Relaxed structures from a DFT study of an adlayer of CH3C on Si-terminated C54-TiSi2(111)

They can include metastable forms and reference structures, such as a clean host or a free molecule. Learned potentials proposed many of the starting structures, and made any amorphous part.

A slab (C20H30Si48Ti24), relaxed in rev-vdW-DF2 with the first 30 atoms held:
122
Lattice="11.8869 0 0 -3.2621 11.4608 0 0 0 22.5" pbc="T T F"
Si 0.07 2.651 6
Si 6.014 2.651 6
Si 2.945 6.471 6
Si 8.889 6.471 6
Si -0.123 10.292 6
Si 5.82 10.292 6
Si 3.042 1.896 6.934
Si 8.986 1.896 6.934
Si -0.026 5.716 6.934
Si 5.917 5.716 6.934
Si 2.849 9.536 6.934
Si 8.792 9.536 6.934
Ti 5.072 0.384 7.256
Ti 11.016 0.384 7.256
Ti 2.004 4.204 7.256
Ti 7.947 4.204 7.256
Ti -1.065 8.024 7.256
Ti 4.879 8.024 7.256
Ti -0.968 3.448 8.19
Ti 4.975 3.448 8.19
Ti 1.907 7.269 8.19
Ti 7.85 7.269 8.19
Ti -1.162 11.089 8.19
Ti 4.782 11.089 8.19
Si 1.062 1.936 8.512
Si 7.005 1.936 8.512
Si 3.937 5.757 8.512
Si 9.88 5.757 8.512
Si 0.868 9.577 8.512
Si 6.812 9.577 8.512
Si 9.945 1.217 9.431
Si 6.857 5.019 9.416
Si 3.786 8.834 9.427
Si -2.13 8.872 9.442
Si 3.988 1.216 9.459
Si 0.907 5.016 9.47
Si 2.926 3.426 9.707
Si 8.834 3.445 9.731
Si -0.181 7.247 9.73
Si 5.762 7.259 9.673
Si 2.672 11.097 9.661
Si 8.643 11.076 9.713
Si -0.105 2.669 10.492
Si 8.827 6.571 10.463
Si 5.634 10.282 10.516
Si 2.794 6.479 10.562
Si -0.289 10.367 10.6
Si 5.902 2.732 10.673
Ti 7.927 1.122 10.968
Ti 1.74 8.76 10.998
Ti 1.953 1.218 11.112
Ti 4.848 4.987 11.058
Ti -1.077 4.981 11.244
Ti 7.752 8.854 11.151
Ti 5.02 0.484 11.901
Ti 10.915 0.544 11.905
Ti 1.994 4.301 11.894
Ti 7.81 4.346 11.875
Ti -1.115 8.145 11.948
Ti 4.795 8.171 11.87
Si 6.675 6.59 12.05
Si 3.508 10.3 12.22
Si 3.987 2.848 12.535
Si 0.773 6.564 12.546
Si -2.303 10.439 12.534
Si 9.417 2.599 12.673
Si 0.231 2.838 12.808
Si 3.415 6.343 12.82
Si 9.046 6.417 12.765
Si 6.016 10.411 12.829
Si 0.486 10.07 12.869
Si 6.79 2.103 13.014
C 2.107 2.379 12.995
C 7.811 10.01 13.111
C -1 6.292 13.174
C 5.197 6.303 13.171
C 4.591 9.573 13.567
C 5.074 1.847 13.655
C 10.836 1.893 13.668
C 1.974 5.704 13.678
C -1.098 9.584 13.667
C 7.986 3.211 13.78
H 2.853 0.876 14.371
C 2.131 1.699 14.374
H 8.486 8.476 14.489
C 7.816 9.349 14.503
H 1.164 1.234 14.611
C 5.517 5.965 14.632
C -1.002 5.888 14.664
H -0.764 4.821 14.793
H 5.57 4.875 14.785
H 6.821 8.96 14.776
H 6.481 6.396 14.949
H 3.147 8.896 15.019
C 4.145 9.37 14.996
C 10.657 1.463 15.111
C 2.014 5.24 15.122
H 9.894 6.042 15.13
C 5.079 1.548 15.161
H 2.381 2.393 15.193
C 8.067 3.766 15.186
H 8.03 4.866 15.209
C -1.021 9.368 15.174
H 9.635 1.077 15.273
H 2.968 4.728 15.334
H 4.749 6.362 15.317
H -0.291 6.485 15.253
H 8.141 10.029 15.306
H 4.488 0.661 15.435
H 11.346 0.654 15.396
H 1.218 4.517 15.354
H 6.107 1.341 15.513
H -1.695 8.579 15.536
H -0.002 9.064 15.475
H 4.823 8.711 15.564
H 4.066 10.322 15.555
H 8.999 3.464 15.686
H -1.26 10.287 15.738
H 10.817 2.288 15.829
H 4.705 2.396 15.761
H 7.234 3.404 15.81
H 1.924 6.074 15.843

A slab (C20H30Si48Ti24), relaxed in rev-vdW-DF2 with the first 30 atoms held:
122
Lattice="11.8869 0 0 -3.2621 11.4608 0 0 0 22.5" pbc="T T F"
Si 0.07 2.651 6
Si 6.014 2.651 6
Si 2.945 6.471 6
Si 8.889 6.471 6
Si -0.123 10.292 6
Si 5.82 10.292 6
Si 3.042 1.896 6.934
Si 8.986 1.896 6.934
Si -0.026 5.716 6.934
Si 5.917 5.716 6.934
Si 2.849 9.536 6.934
Si 8.792 9.536 6.934
Ti 5.072 0.384 7.256
Ti 11.016 0.384 7.256
Ti 2.004 4.204 7.256
Ti 7.947 4.204 7.256
Ti -1.065 8.024 7.256
Ti 4.879 8.024 7.256
Ti -0.968 3.448 8.19
Ti 4.975 3.448 8.19
Ti 1.907 7.269 8.19
Ti 7.85 7.269 8.19
Ti -1.162 11.089 8.19
Ti 4.782 11.089 8.19
Si 1.062 1.936 8.512
Si 7.005 1.936 8.512
Si 3.937 5.757 8.512
Si 9.88 5.757 8.512
Si 0.868 9.577 8.512
Si 6.812 9.577 8.512
Si 4.014 1.189 9.407
Si 0.91 5.016 9.395
Si 3.831 8.86 9.399
Si 9.937 1.169 9.454
Si 6.881 5.007 9.465
Si -2.142 8.832 9.453
Si 8.867 3.381 9.692
Si 2.901 3.462 9.701
Si 5.779 7.228 9.722
Si 2.675 11.086 9.726
Si 8.67 11.094 9.682
Si -0.178 7.294 9.791
Si 5.82 2.629 10.477
Si 2.826 6.507 10.491
Si -0.061 2.673 10.649
Si 8.726 6.548 10.638
Si -0.274 10.282 10.624
Si 5.654 10.346 10.589
Ti 2.016 1.221 10.854
Ti -1.117 4.909 10.948
Ti 1.849 8.806 10.94
Ti 7.913 1.18 11.087
Ti 7.68 8.837 11.071
Ti 4.903 4.961 11.214
Ti 7.988 4.259 11.863
Ti 1.821 4.35 11.854
Ti 4.788 8.123 11.931
Ti 11.128 0.224 12.004
Ti -1.45 8.244 12.023
Ti 4.694 0.41 12.163
Si 0.658 6.576 12.218
Si 3.517 10.4 12.31
Si 9.959 2.698 12.465
Si 6.847 6.578 12.493
C 8.964 9.724 12.638
Si -1.495 10.964 12.628
Si 3.487 2.686 12.709
Si 6.232 2.784 12.728
Si 3.175 6.326 12.775
Si 9.68 5.913 12.869
Si 0.88 2.083 12.973
C 8.09 2.337 12.984
Si 6.037 10.362 12.971
C 5.039 6.24 13.096
Si 0.738 9.441 13.114
C 11.074 1.783 13.628
C 8.034 5.689 13.634
C 0.188 7.761 13.583
C 4.555 9.48 13.597
C 4.927 2.009 13.712
C 2.007 3.234 13.768
C -0.06 10.931 13.803
C 8.882 9.064 14.02
H -2.272 8.213 14.129
H 7.905 8.59 14.217
H 8.88 0.939 14.447
C 8.069 1.673 14.367
H 7.145 1.093 14.511
C 5.084 5.897 14.6
H 5.357 4.846 14.764
H -2.765 9.753 14.847
H -0.558 6.325 15.032
C 0.011 7.278 15.008
C 4.152 9.265 15.036
C 11.049 1.588 15.148
C 1.888 3.851 15.142
C 8.071 5.327 15.113
H 4.101 6.048 15.084
H 3.197 8.707 15.088
C 4.935 2.067 15.237
H 8.168 2.391 15.199
H 5.787 6.539 15.153
H 0.918 4.362 15.258
H 2.673 4.6 15.326
C -0.239 11.125 15.301
H 7.274 4.632 15.411
H 9.025 4.827 15.366
H 2.532 0.625 15.536
H 10.53 0.667 15.462
H 0.19 1.501 15.545
H 0.984 7.075 15.492
H 5.5 2.937 15.615
H -0.529 8.001 15.643
H 4.9 8.671 15.587
H 4.013 10.213 15.588
H 5.402 1.175 15.682
H 3.924 2.144 15.65
H 10.579 2.435 15.677
H -0.873 10.336 15.741
H 7.995 6.215 15.767
H 0.716 11.096 15.847
H 1.957 3.102 15.953

A slab (C20H30Si48Ti24), relaxed in rev-vdW-DF2 with the first 30 atoms held:
122
Lattice="11.8869 0 0 -3.2621 11.4608 0 0 0 22.5" pbc="T T F"
Si 0.07 2.651 6
Si 6.014 2.651 6
Si 2.945 6.471 6
Si 8.889 6.471 6
Si -0.123 10.292 6
Si 5.82 10.292 6
Si 3.042 1.896 6.934
Si 8.986 1.896 6.934
Si -0.026 5.716 6.934
Si 5.917 5.716 6.934
Si 2.849 9.536 6.934
Si 8.792 9.536 6.934
Ti 5.072 0.384 7.256
Ti 11.016 0.384 7.256
Ti 2.004 4.204 7.256
Ti 7.947 4.204 7.256
Ti -1.065 8.024 7.256
Ti 4.879 8.024 7.256
Ti -0.968 3.448 8.19
Ti 4.975 3.448 8.19
Ti 1.907 7.269 8.19
Ti 7.85 7.269 8.19
Ti -1.162 11.089 8.19
Ti 4.782 11.089 8.19
Si 1.062 1.936 8.512
Si 7.005 1.936 8.512
Si 3.937 5.757 8.512
Si 9.88 5.757 8.512
Si 0.868 9.577 8.512
Si 6.812 9.577 8.512
Si 4.015 1.189 9.407
Si 0.915 5.013 9.389
Si 3.827 8.854 9.411
Si 9.933 1.165 9.453
Si 6.886 5.006 9.462
Si -2.145 8.831 9.453
Si 8.866 3.378 9.692
Si 2.905 3.461 9.701
Si 5.778 7.224 9.725
Si 2.679 11.076 9.73
Si 8.672 11.094 9.684
Si -0.178 7.297 9.773
Si 5.808 2.61 10.475
Si 2.821 6.501 10.51
Si -0.068 2.67 10.647
Si 8.731 6.552 10.637
Si -0.268 10.306 10.641
Si 5.655 10.336 10.588
Ti 2.011 1.227 10.852
Ti -1.117 4.908 10.941
Ti 1.837 8.801 10.953
Ti 7.913 1.17 11.091
Ti 7.681 8.834 11.076
Ti 4.921 4.95 11.206
Ti 1.824 4.335 11.849
Ti 8.001 4.27 11.867
Ti 4.778 8.112 11.941
Ti 11.11 0.227 12
Ti -1.423 8.27 12.021
Ti 4.741 0.455 12.099
Si 0.67 6.552 12.101
Si 3.494 10.385 12.356
Si 9.956 2.698 12.465
Si 6.857 6.584 12.5
C 8.957 9.717 12.641
Si -1.531 10.984 12.626
Si 3.478 2.665 12.72
Si 6.235 2.803 12.722
Si 3.205 6.267 12.792
Si 9.698 5.938 12.87
Si 0.864 2.087 12.97
C 8.089 2.349 12.983
Si 6.034 10.351 12.965
C 5.06 6.219 13.104
Si 0.768 9.601 13.083
C 0.329 7.843 13.397
C 11.065 1.784 13.631
C 8.053 5.694 13.634
C 4.565 9.457 13.612
C 4.937 2.027 13.707
C 2.004 3.222 13.772
C -0.137 10.957 13.841
C 8.906 9.066 14.03
H -2.202 8.256 14.15
H 7.955 8.543 14.228
H 8.878 0.941 14.438
C 8.064 1.674 14.36
H 7.142 1.089 14.497
C 5.116 5.867 14.605
H 5.411 4.82 14.76
C 0.319 7.383 14.85
H -2.777 9.775 14.85
H -0.291 6.461 14.949
C 1.89 3.834 15.148
C 8.103 5.332 15.113
H 4.13 5.992 15.091
H 3.261 8.673 15.146
C 4.202 9.247 15.063
C 11.039 1.592 15.152
C 4.953 2.048 15.231
H 8.157 2.385 15.199
H 5.804 6.519 15.162
H 1.332 7.134 15.215
H 0.926 4.356 15.266
H 2.683 4.573 15.335
C -0.304 11.173 15.332
H 7.318 4.623 15.416
H 9.066 4.848 15.361
H 10.519 0.672 15.467
H -0.106 8.142 15.528
H 2.485 0.683 15.556
H 0.179 1.507 15.551
H 5.55 2.889 15.625
H 4.976 8.67 15.597
H 4.062 10.196 15.611
H 5.39 1.131 15.657
H 3.947 2.152 15.652
H 10.568 2.44 15.678
H 8.015 6.218 15.769
H -0.953 10.4 15.778
H 0.651 11.131 15.877
H 1.95 3.082 15.956

A slab (C24H36Si48Ti24), relaxed in rev-vdW-DF2 with the first 30 atoms held:
132
Lattice="11.8869 0 0 -3.2621 11.4608 0 0 0 22.5" pbc="T T F"
Si 0.07 2.651 6
Si 6.014 2.651 6
Si 2.945 6.471 6
Si 8.889 6.471 6
Si -0.123 10.292 6
Si 5.82 10.292 6
Si 3.042 1.896 6.934
Si 8.986 1.896 6.934
Si -0.026 5.716 6.934
Si 5.917 5.716 6.934
Si 2.849 9.536 6.934
Si 8.792 9.536 6.934
Ti 5.072 0.384 7.256
Ti 11.016 0.384 7.256
Ti 2.004 4.204 7.256
Ti 7.947 4.204 7.256
Ti -1.065 8.024 7.256
Ti 4.879 8.024 7.256
Ti -0.968 3.448 8.19
Ti 4.975 3.448 8.19
Ti 1.907 7.269 8.19
Ti 7.85 7.269 8.19
Ti -1.162 11.089 8.19
Ti 4.782 11.089 8.19
Si 1.062 1.936 8.512
Si 7.005 1.936 8.512
Si 3.937 5.757 8.512
Si 9.88 5.757 8.512
Si 0.868 9.577 8.512
Si 6.812 9.577 8.512
Si 3.973 1.234 9.446
Si 9.916 1.234 9.445
Si 0.898 5.052 9.444
Si 6.841 5.052 9.444
Si -2.159 8.865 9.444
Si 3.785 8.865 9.444
Si 2.882 3.443 9.714
Si 8.825 3.443 9.715
Si -0.2 7.268 9.728
Si 5.743 7.268 9.728
Si 2.679 11.081 9.696
Si 8.622 11.081 9.696
Si -0.096 2.679 10.482
Si 5.848 2.679 10.482
Si 2.773 6.494 10.483
Si 8.717 6.495 10.483
Si -0.321 10.329 10.474
Si 5.623 10.329 10.475
Ti 1.769 8.833 11.13
Ti 7.713 8.833 11.129
Ti 1.979 1.207 11.185
Ti 7.923 1.207 11.186
Ti -1.074 4.997 11.209
Ti 4.87 4.997 11.209
Ti 4.973 0.606 11.85
Ti 10.915 0.606 11.85
Ti 1.891 4.411 11.86
Ti 7.835 4.413 11.861
Ti -1.152 8.277 11.918
Ti 4.791 8.276 11.918
Si 0.635 6.587 12.448
Si 6.578 6.589 12.45
Si 3.685 2.778 12.491
Si 9.628 2.778 12.49
Si -2.45 10.456 12.461
Si 3.493 10.454 12.463
Si 3.174 6.587 12.74
Si 9.119 6.587 12.739
Si 0.239 2.834 12.784
Si 6.183 2.833 12.782
Si 0.083 10.5 12.752
Si 6.027 10.499 12.754
C 1.808 9.983 13.088
C 7.753 9.983 13.087
C 1.987 2.515 13.171
C 7.931 2.523 13.175
C -1.038 6.42 13.22
C 4.904 6.415 13.218
C 4.894 1.907 13.619
C 10.837 1.907 13.619
C 1.844 5.779 13.611
C 7.788 5.783 13.613
C -1.235 9.676 13.656
C 4.709 9.672 13.657
C 1.804 9.236 14.425
C 7.75 9.235 14.424
H 0.909 8.6 14.506
H 2.664 8.555 14.477
H 6.859 8.592 14.501
H 8.615 8.56 14.478
C 2.007 2.132 14.667
C 7.95 2.153 14.674
C -1.025 6.215 14.745
C 4.914 6.203 14.743
H 2.054 1.04 14.791
H 7.994 1.063 14.809
C 4.898 1.294 15.004
C 10.833 1.292 15.002
H -0.978 5.148 15.013
H 4.97 5.135 15.005
C 1.842 5.318 15.049
C 7.79 5.339 15.056
H 4.045 0.618 15.154
H 9.976 0.62 15.15
H -0.153 0.68 15.153
H 5.802 0.688 15.153
H 1.112 2.48 15.2
H 7.057 2.51 15.204
H 2.858 2.577 15.191
H 8.804 2.601 15.193
H 4.006 6.602 15.217
H 9.959 6.625 15.22
H -0.175 6.727 15.214
H 5.757 6.721 15.217
C -1.283 9.715 15.186
C 4.658 9.703 15.186
H 0.989 4.665 15.274
H 2.747 4.737 15.271
H 6.94 4.687 15.291
H 8.697 4.762 15.283
H 1.838 9.899 15.305
H 7.777 9.897 15.304
H -1.497 8.734 15.635
H 4.427 8.722 15.63
H 5.615 10.024 15.624
H -0.33 10.054 15.618
H -2.05 10.411 15.558
H 3.901 10.408 15.56
H 4.867 2.043 15.818
H 10.804 2.04 15.818
H 1.809 6.157 15.771
H 7.758 6.186 15.768

A slab (C24H36Si48Ti24), relaxed in rev-vdW-DF2 with the first 30 atoms held:
132
Lattice="11.8869 0 0 -3.2621 11.4608 0 0 0 22.5" pbc="T T F"
Si 0.07 2.651 6
Si 6.014 2.651 6
Si 2.945 6.471 6
Si 8.889 6.471 6
Si -0.123 10.292 6
Si 5.82 10.292 6
Si 3.042 1.896 6.934
Si 8.986 1.896 6.934
Si -0.026 5.716 6.934
Si 5.917 5.716 6.934
Si 2.849 9.536 6.934
Si 8.792 9.536 6.934
Ti 5.072 0.384 7.256
Ti 11.016 0.384 7.256
Ti 2.004 4.204 7.256
Ti 7.947 4.204 7.256
Ti -1.065 8.024 7.256
Ti 4.879 8.024 7.256
Ti -0.968 3.448 8.19
Ti 4.975 3.448 8.19
Ti 1.907 7.269 8.19
Ti 7.85 7.269 8.19
Ti -1.162 11.089 8.19
Ti 4.782 11.089 8.19
Si 1.062 1.936 8.512
Si 7.005 1.936 8.512
Si 3.937 5.757 8.512
Si 9.88 5.757 8.512
Si 0.868 9.577 8.512
Si 6.812 9.577 8.512
Si 3.973 1.234 9.446
Si 9.917 1.234 9.446
Si 0.898 5.052 9.444
Si 6.842 5.052 9.444
Si -2.158 8.865 9.444
Si 3.785 8.865 9.444
Si 2.882 3.443 9.714
Si 8.826 3.443 9.714
Si -0.2 7.268 9.728
Si 5.743 7.268 9.727
Si 2.679 11.081 9.696
Si 8.622 11.081 9.696
Si -0.095 2.679 10.482
Si 5.849 2.679 10.483
Si 2.774 6.494 10.484
Si 8.717 6.494 10.484
Si -0.32 10.329 10.475
Si 5.623 10.329 10.475
Ti 1.769 8.833 11.13
Ti 7.713 8.833 11.129
Ti 1.98 1.207 11.185
Ti 7.923 1.206 11.186
Ti -1.073 4.997 11.208
Ti 4.87 4.997 11.208
Ti 4.972 0.605 11.85
Ti 10.915 0.605 11.85
Ti 1.892 4.412 11.86
Ti 7.836 4.412 11.86
Ti -1.152 8.276 11.919
Ti 4.791 8.275 11.918
Si 0.635 6.588 12.449
Si 6.579 6.588 12.449
Si 3.686 2.778 12.491
Si 9.629 2.778 12.491
Si -2.45 10.455 12.462
Si 3.493 10.454 12.463
Si 3.175 6.586 12.739
Si 9.12 6.585 12.739
Si 0.24 2.833 12.784
Si 6.184 2.833 12.784
Si 0.083 10.5 12.753
Si 6.027 10.499 12.754
C 1.809 9.982 13.088
C 7.753 9.982 13.087
C 1.988 2.518 13.173
C 7.932 2.518 13.174
C -1.038 6.418 13.22
C 4.905 6.415 13.218
C 4.895 1.907 13.62
C 10.838 1.906 13.62
C 1.844 5.78 13.612
C 7.788 5.781 13.612
C -1.235 9.675 13.657
C 4.709 9.672 13.657
C 1.805 9.235 14.425
C 7.75 9.234 14.424
H 0.911 8.598 14.505
H 2.666 8.556 14.478
H 6.858 8.593 14.503
H 8.613 8.558 14.477
C 2.009 2.141 14.67
C 7.953 2.142 14.671
C -1.026 6.213 14.746
C 4.917 6.204 14.743
H 2.055 1.05 14.798
H 7.998 1.052 14.801
C 4.896 1.293 15.004
C 10.839 1.292 15.003
H -0.975 5.146 15.013
H 4.969 5.135 15.006
C 1.843 5.326 15.052
C 7.79 5.329 15.053
H 4.042 0.619 15.154
H 9.985 0.618 15.153
H -0.145 0.683 15.152
H 5.799 0.684 15.153
H 1.115 2.493 15.203
H 7.059 2.495 15.204
H 2.862 2.587 15.191
H 8.806 2.589 15.192
H 4.011 6.607 15.218
H 9.956 6.62 15.22
H -0.178 6.728 15.216
H 5.763 6.718 15.215
C -1.284 9.712 15.187
C 4.66 9.704 15.187
H 0.991 4.674 15.28
H 2.749 4.746 15.276
H 6.939 4.675 15.284
H 8.697 4.751 15.277
H 1.837 9.899 15.305
H 7.778 9.897 15.305
H -1.505 8.731 15.635
H 4.436 8.723 15.631
H -0.33 10.045 15.621
H 5.615 10.031 15.622
H -2.049 10.411 15.558
H 3.899 10.405 15.561
H 4.867 2.041 15.819
H 10.809 2.04 15.819
H 1.811 6.167 15.77
H 7.757 6.171 15.77

A slab (C24H36Si48Ti24), relaxed in rev-vdW-DF2 with the first 30 atoms held:
132
Lattice="11.8869 0 0 -3.2621 11.4608 0 0 0 22.5" pbc="T T F"
Si 0.07 2.651 6
Si 6.014 2.651 6
Si 2.945 6.471 6
Si 8.889 6.471 6
Si -0.123 10.292 6
Si 5.82 10.292 6
Si 3.042 1.896 6.934
Si 8.986 1.896 6.934
Si -0.026 5.716 6.934
Si 5.917 5.716 6.934
Si 2.849 9.536 6.934
Si 8.792 9.536 6.934
Ti 5.072 0.384 7.256
Ti 11.016 0.384 7.256
Ti 2.004 4.204 7.256
Ti 7.947 4.204 7.256
Ti -1.065 8.024 7.256
Ti 4.879 8.024 7.256
Ti -0.968 3.448 8.19
Ti 4.975 3.448 8.19
Ti 1.907 7.269 8.19
Ti 7.85 7.269 8.19
Ti -1.162 11.089 8.19
Ti 4.782 11.089 8.19
Si 1.062 1.936 8.512
Si 7.005 1.936 8.512
Si 3.937 5.757 8.512
Si 9.88 5.757 8.512
Si 0.868 9.577 8.512
Si 6.812 9.577 8.512
Si 3.971 1.234 9.444
Si 9.915 1.234 9.444
Si 0.903 5.054 9.444
Si 6.846 5.054 9.444
Si -2.166 8.874 9.444
Si 3.778 8.874 9.444
Si 2.874 3.445 9.712
Si 8.818 3.445 9.712
Si -0.194 7.265 9.712
Si 5.749 7.265 9.713
Si 2.681 11.085 9.712
Si 8.624 11.085 9.712
Si -0.104 2.684 10.48
Si 5.839 2.683 10.48
Si 2.771 6.504 10.479
Si 8.714 6.504 10.479
Si -0.298 10.324 10.479
Si 5.646 10.324 10.48
Ti 1.981 1.196 11.19
Ti 7.924 1.196 11.19
Ti -1.088 5.016 11.19
Ti 4.856 5.016 11.19
Ti 1.787 8.836 11.19
Ti 7.731 8.836 11.19
Ti 4.965 0.612 11.864
Ti 10.908 0.611 11.864
Ti 1.896 4.431 11.864
Ti 7.84 4.432 11.864
Ti -1.172 8.252 11.864
Ti 4.771 8.252 11.864
Si 3.689 2.791 12.474
Si 9.632 2.791 12.473
Si 0.621 6.611 12.473
Si 6.564 6.611 12.473
Si -2.448 10.431 12.473
Si 3.495 10.432 12.473
Si 0.255 2.83 12.762
Si 6.198 2.831 12.762
Si 3.13 6.651 12.762
Si 9.073 6.651 12.762
Si 0.061 10.471 12.762
Si 6.005 10.471 12.762
C 1.996 2.514 13.159
C 7.94 2.515 13.159
C -1.072 6.334 13.159
C 4.871 6.336 13.16
C 1.803 10.155 13.159
C 7.746 10.155 13.159
C 4.898 1.951 13.625
C 10.841 1.951 13.625
C 1.829 5.771 13.625
C 7.772 5.771 13.625
C -1.24 9.591 13.624
C 4.704 9.592 13.625
C 2.009 2.134 14.653
C 7.952 2.136 14.654
C -1.059 5.952 14.652
C 4.884 5.958 14.654
C 1.815 9.775 14.653
C 7.759 9.776 14.653
H 2.051 1.04 14.778
H 7.993 1.042 14.779
H -1.018 4.858 14.776
H 4.925 4.864 14.781
H 1.858 8.681 14.778
H 7.799 8.682 14.779
C 4.897 1.462 15.057
C 10.839 1.462 15.057
C 1.829 5.282 15.057
C 7.77 5.283 15.058
C -1.241 9.099 15.056
C 4.703 9.106 15.059
H 1.117 2.489 15.181
H 7.06 2.492 15.181
H 2.855 2.58 15.181
H 8.799 2.582 15.181
H 3.991 6.315 15.181
H 9.935 6.307 15.181
H -0.213 6.397 15.181
H 5.73 6.405 15.181
H 0.922 10.129 15.181
H 6.868 10.134 15.181
H 2.661 10.221 15.182
H 8.607 10.221 15.18
H 4.046 0.805 15.271
H 9.988 0.806 15.27
H -0.147 0.873 15.268
H 5.797 0.873 15.268
H 0.979 4.624 15.27
H 6.919 4.628 15.271
H 2.73 4.694 15.268
H 8.67 4.693 15.269
H -2.092 8.443 15.268
H 3.853 8.449 15.273
H -0.341 8.509 15.265
H 5.604 8.517 15.271
H 4.866 2.285 15.798
H 10.808 2.285 15.798
H 1.797 6.105 15.798
H 7.74 6.106 15.798
H -1.271 9.921 15.798
H 4.672 9.93 15.798

A slab (C24H36Si48Ti24), relaxed in rev-vdW-DF2 with the first 30 atoms held:
132
Lattice="11.8869 0 0 -3.2621 11.4608 0 0 0 22.5" pbc="T T F"
Si 0.07 2.651 6
Si 6.014 2.651 6
Si 2.945 6.471 6
Si 8.889 6.471 6
Si -0.123 10.292 6
Si 5.82 10.292 6
Si 3.042 1.896 6.934
Si 8.986 1.896 6.934
Si -0.026 5.716 6.934
Si 5.917 5.716 6.934
Si 2.849 9.536 6.934
Si 8.792 9.536 6.934
Ti 5.072 0.384 7.256
Ti 11.016 0.384 7.256
Ti 2.004 4.204 7.256
Ti 7.947 4.204 7.256
Ti -1.065 8.024 7.256
Ti 4.879 8.024 7.256
Ti -0.968 3.448 8.19
Ti 4.975 3.448 8.19
Ti 1.907 7.269 8.19
Ti 7.85 7.269 8.19
Ti -1.162 11.089 8.19
Ti 4.782 11.089 8.19
Si 1.062 1.936 8.512
Si 7.005 1.936 8.512
Si 3.937 5.757 8.512
Si 9.88 5.757 8.512
Si 0.868 9.577 8.512
Si 6.812 9.577 8.512
Si 3.966 1.231 9.444
Si 9.91 1.231 9.444
Si 0.91 5.045 9.444
Si 6.854 5.045 9.444
Si -2.164 8.874 9.446
Si 3.78 8.874 9.446
Si 2.868 3.447 9.727
Si 8.812 3.447 9.728
Si -0.196 7.261 9.696
Si 5.747 7.26 9.696
Si 2.688 11.083 9.714
Si 8.632 11.083 9.714
Si -0.102 2.673 10.484
Si 5.841 2.673 10.483
Si 2.749 6.508 10.475
Si 8.692 6.508 10.475
Si -0.289 10.319 10.483
Si 5.655 10.319 10.483
Ti -1.106 5.012 11.129
Ti 4.838 5.011 11.13
Ti 1.995 1.176 11.207
Ti 7.938 1.176 11.208
Ti 1.787 8.846 11.185
Ti 7.73 8.846 11.186
Ti -1.166 8.245 11.849
Ti 4.779 8.245 11.849
Ti 4.961 0.591 11.86
Ti 10.904 0.591 11.86
Ti 1.917 4.455 11.919
Ti 7.86 4.455 11.918
Si 3.704 2.766 12.449
Si 9.648 2.767 12.448
Si 0.618 6.634 12.464
Si 6.561 6.633 12.463
Si -2.45 10.418 12.491
Si 3.493 10.418 12.491
Si 0.301 2.763 12.739
Si 6.244 2.766 12.739
Si 3.152 6.679 12.754
Si 9.094 6.679 12.754
Si 0.048 10.471 12.783
Si 5.991 10.472 12.784
C -1.067 6.162 13.087
C 4.877 6.16 13.088
C 2.03 2.596 13.219
C 7.974 2.595 13.217
C 1.795 10.157 13.174
C 7.739 10.158 13.173
C 4.914 1.959 13.612
C 10.856 1.96 13.612
C -1.242 9.546 13.619
C 4.702 9.546 13.619
C 1.834 5.852 13.657
C 7.777 5.852 13.657
C -1.069 5.415 14.424
C 4.873 5.411 14.424
H -0.206 4.737 14.476
H 5.737 4.734 14.477
H 3.982 4.77 14.502
H 9.925 4.776 14.504
C 2.043 2.384 14.744
C 7.986 2.384 14.742
C 1.817 9.779 14.671
C 7.76 9.782 14.671
H 1.862 8.688 14.799
H 7.806 8.691 14.801
H 2.096 1.316 15.007
H 8.037 1.316 15.006
C -1.241 8.932 15.003
C 4.704 8.93 15.002
C 4.914 1.505 15.051
C 10.857 1.506 15.053
H 1.137 2.787 15.22
H 7.08 2.789 15.218
H 2.89 2.899 15.216
H 8.833 2.899 15.214
C 1.786 5.882 15.187
C 7.728 5.886 15.187
H -2.096 8.26 15.154
H -0.339 8.322 15.151
H 3.85 8.255 15.152
H 5.608 8.322 15.15
H 0.923 10.131 15.204
H 6.866 10.134 15.203
H 2.671 10.225 15.192
H 8.613 10.229 15.192
H -0.123 0.927 15.277
H 4.063 0.851 15.28
H 5.821 0.925 15.274
H 10.006 0.853 15.282
H -1.038 6.078 15.304
H 4.902 6.073 15.305
H 1.561 4.9 15.63
H 7.506 4.904 15.633
H 2.741 6.208 15.623
H 8.682 6.217 15.622
H 1.024 6.583 15.562
H 6.964 6.585 15.56
H 4.882 2.346 15.77
H 10.824 2.348 15.77
H -1.268 9.681 15.819
H 4.675 9.677 15.819
